Relaxed structures: Pmn21 Cu2MgSiS4(010) on P-3m1 Li2CeN2(0001)

1 cell of Cu2MgSiS4(010) on 4 of Li2CeN2(0001), with [001] along [1-100]; the film is strained by +0.5% and −4.9% in the plane and +2.6% along its normal. The learned potential PET-MAD placed the film on the substrate, for up to three pairs of terminations. DFT then relaxed up to 6 Å on each side of the interface, with the rest of the substrate held and the rest of the film rigid, and the same atoms of each slab alone.

The interface (20 Ce, 12 Cu, 40 Li, 6 Mg, 40 N, 24 S and 6 Si atoms), relaxed in r2SCAN+rVV10:
148
Lattice="0 6.1822 0 -7.1386 0 0 0 0 60.48" pbc="T T F"
Li -5.347 1.033 7.742
Li -1.778 1.033 7.742
Li -7.132 4.124 7.742
Li -3.563 4.124 7.742
N -7.135 2.059 8.607
N -3.566 2.059 8.607
N -5.351 5.15 8.607
N -1.781 5.15 8.607
Ce -7.131 0.004 9.858
Ce -3.562 0.004 9.858
Ce -5.346 3.096 9.858
Ce -1.777 3.096 9.858
N -5.35 1.028 11.078
N -1.78 1.028 11.078
N -7.134 4.119 11.078
N -3.565 4.119 11.078
Li -3.57 2.059 11.995
Li 0 2.059 11.995
Li -5.354 5.151 11.995
Li -1.785 5.151 11.995
Li -5.354 1.03 13.078
Li -1.785 1.03 13.078
Li -3.569 4.122 13.078
Li 0 4.122 13.078
N -3.569 2.061 13.987
N 0 2.061 13.987
N -5.354 5.152 13.987
N -1.785 5.152 13.987
Ce -3.569 0 15.221
Ce 0 0 15.221
Ce -5.354 3.091 15.221
Ce -1.785 3.091 15.221
N -5.354 1.03 16.456
N -1.785 1.03 16.456
N -3.569 4.122 16.456
N 0 4.122 16.456
Li -3.569 2.061 17.365
Li 0 2.061 17.365
Li -5.354 5.152 17.365
Li -1.785 5.152 17.365
Li -5.354 1.03 18.506
Li -1.785 1.03 18.506
Li -3.569 4.122 18.506
Li 0 4.122 18.506
N -3.569 2.061 19.415
N 0 2.061 19.415
N -5.354 5.152 19.415
N -1.785 5.152 19.415
Ce -3.569 0 20.65
Ce 0 0 20.65
Ce -5.354 3.091 20.65
Ce -1.785 3.091 20.65
N -5.354 1.03 21.884
N -1.785 1.03 21.884
N -3.569 4.122 21.884
N 0 4.122 21.884
Li -3.569 2.061 22.793
Li 0 2.061 22.793
Li -5.354 5.152 22.793
Li -1.785 5.152 22.793
Li -5.354 1.03 23.934
Li -1.785 1.03 23.934
Li -3.569 4.122 23.934
Li 0 4.122 23.934
N -3.569 2.061 24.843
N 0 2.061 24.843
N -5.354 5.152 24.843
N -1.785 5.152 24.843
Ce -3.569 0 26.078
Ce 0 0 26.078
Ce -5.354 3.091 26.078
Ce -1.785 3.091 26.078
N -5.354 1.03 27.313
N -1.785 1.03 27.313
N -3.569 4.122 27.313
N 0 4.122 27.313
Li -3.569 2.061 28.222
Li 0 2.061 28.222
Li -5.354 5.152 28.222
Li -1.785 5.152 28.222
Li -5.354 1.115 29.334
Li -1.786 1.113 29.335
Li -7.134 4.049 29.351
Li -3.575 4.05 29.351
N -5.355 5.105 30.237
N -1.787 5.098 30.238
N -3.57 2.076 30.256
N -0.002 2.077 30.256
Ce -3.573 6.173 31.366
Ce -0.001 6.172 31.364
Ce -5.356 3.072 31.599
Ce -1.786 3.08 31.581
N -1.787 1.017 32.545
N -5.357 0.989 32.578
N -7.116 4.148 32.84
N -3.595 4.146 32.844
Li -5.36 5.378 33.593
Li -3.553 1.705 33.67
Li -0.02 1.7 33.669
Li -1.792 5.443 33.656
Cu -7.121 3.969 34.78
Cu -3.609 3.971 34.786
S -3.477 0.127 35.449
S -0.1 0.125 35.449
S -1.789 3.1 36.042
Si -1.788 0.986 36.39
S -5.359 3.481 36.446
Mg -5.358 1.079 36.629
Mg -1.79 4.115 38.274
S -1.788 0.379 38.417
Si -5.358 4.096 38.53
S -5.355 0.03 38.759
Cu -3.562 1.119 39.6
Cu -0.011 1.123 39.594
S -7.042 3.362 39.623
S -3.675 3.359 39.624
S -3.452 0.223 41.696
S -0.107 0.234 41.695
Cu -3.633 4.136 41.819
Cu -7.105 4.157 41.813
S -1.788 3.122 42.708
Si -1.779 0.99 42.768
Mg -5.347 0.982 42.994
S -5.367 3.417 43.118
S -1.796 0.328 44.8
Mg -1.78 4.075 44.929
Si -5.351 4.079 45.15
S -5.358 0.028 45.213
Cu -3.534 1.062 46.108
Cu -0.065 1.051 46.098
S -7.023 3.318 46.223
S -3.68 3.321 46.223
S -3.494 0.214 48.226
S -0.086 0.21 48.224
Cu -7.051 4.13 48.385
Cu -3.656 4.135 48.385
Si -1.788 0.972 49.241
S -1.787 3.102 49.195
Mg -5.361 0.962 49.614
S -5.354 3.418 49.726
S -1.794 0.261 51.257
Mg -1.789 3.962 51.469
Si -5.359 4.062 51.798
S -5.363 0.038 51.908
Cu -3.548 1.332 52.091
Cu -0.042 1.331 52.093
S -7.048 3.373 52.87
S -3.67 3.375 52.87

The strained slab of Pmn21 Cu2MgSiS4(010) alone (12 Cu, 6 Mg, 24 S and 6 Si atoms), relaxed in r2SCAN+rVV10:
48
Lattice="0 6.1822 0 -7.1386 0 0 0 0 32" pbc="T T F"
S -3.488 0.246 7.091
S -0.089 0.246 7.091
Cu -7.118 4.362 7.829
Cu -3.599 4.362 7.828
S -1.789 3.092 8.049
Si -1.788 0.924 8.158
Mg -5.358 0.848 8.49
S -5.359 3.318 8.687
S -1.788 0.303 10.23
Mg -1.792 4.03 10.336
Si -5.359 4.024 10.712
S -5.357 6.155 10.748
Cu -3.496 1.007 11.585
Cu -0.079 1.011 11.579
S -7.067 3.272 11.726
S -3.653 3.268 11.727
S -3.454 0.183 13.738
S -0.109 0.194 13.736
Cu -7.107 4.117 13.855
Cu -3.635 4.096 13.861
S -1.79 3.082 14.75
Si -1.782 0.95 14.809
Mg -5.349 0.942 15.035
S -5.369 3.377 15.16
S -1.799 0.287 16.841
Mg -1.783 4.035 16.97
Si -5.353 4.039 17.191
S -5.36 6.17 17.255
Cu -3.537 1.022 18.149
Cu -0.068 1.011 18.139
S -7.025 3.278 18.265
S -3.682 3.281 18.264
S -3.497 0.174 20.268
S -0.089 0.17 20.265
Cu -7.053 4.09 20.426
Cu -3.658 4.095 20.427
S -1.79 3.062 21.237
Si -1.791 0.932 21.282
Mg -5.363 0.922 21.655
S -5.357 3.378 21.768
S -1.797 0.221 23.299
Mg -1.791 3.922 23.511
Si -5.361 4.022 23.84
S -5.365 6.18 23.95
Cu -3.551 1.292 24.132
Cu -0.044 1.291 24.134
S -7.051 3.334 24.911
S -3.673 3.335 24.912
